Relaxed crystal structures

Na3V3O8 (P-3), relaxed in r2SCAN+U:
{"group": "P-3", "cell": {"a": 5.464, "c": 6.79}, "sites": [["Na", "1a", 0, 0, 0], ["Na", "2d", "1/3", "2/3", 0.3374], ["V", "1b", 0, 0, 0.5], ["V", "2d", "1/3", "2/3", 0.7705], ["O", "2d", "1/3", "2/3", 0.0124], ["O", "6g", 0.2223, 0.3326, 0.6751]]}

VO(SO4) (Pnma), relaxed in r2SCAN+U:
{"group": "Pnma", "cell": {"a": 7.249, "b": 6.299, "c": 7.215}, "sites": [["V", "4c", 0.1624, 0.25, 0.2328], ["S", "4c", 0.3751, 0.25, 0.6283], ["O", "4c", 0.0474, 0.25, 0.9814], ["O", "4c", 0.2113, 0.25, 0.5072], ["O", "4c", 0.3781, 0.25, 0.1785], ["O", "8d", 0.1271, 0.564, 0.2517]]}

Na3V3O8 (C2/c), relaxed in r2SCAN+U:
{"group": "C2/c", "cell": {"a": 9.611, "b": 5.26, "c": 13.812, "beta": 92.65}, "sites": [["Na", "4e", 0, 0.0743, 0.25], ["Na", "8f", 0.1705, 0.4426, 0.6263], ["V", "4a", 0, 0, 0], ["V", "8f", 0.168, 0.4616, 0.8867], ["O", "8f", 0.0626, 0.189, 0.8822], ["O", "8f", 0.108, 0.3195, 0.4648], ["O", "8f", 0.1612, 0.1224, 0.0789], ["O", "8f", 0.1694, 0.3925, 0.2798]]}
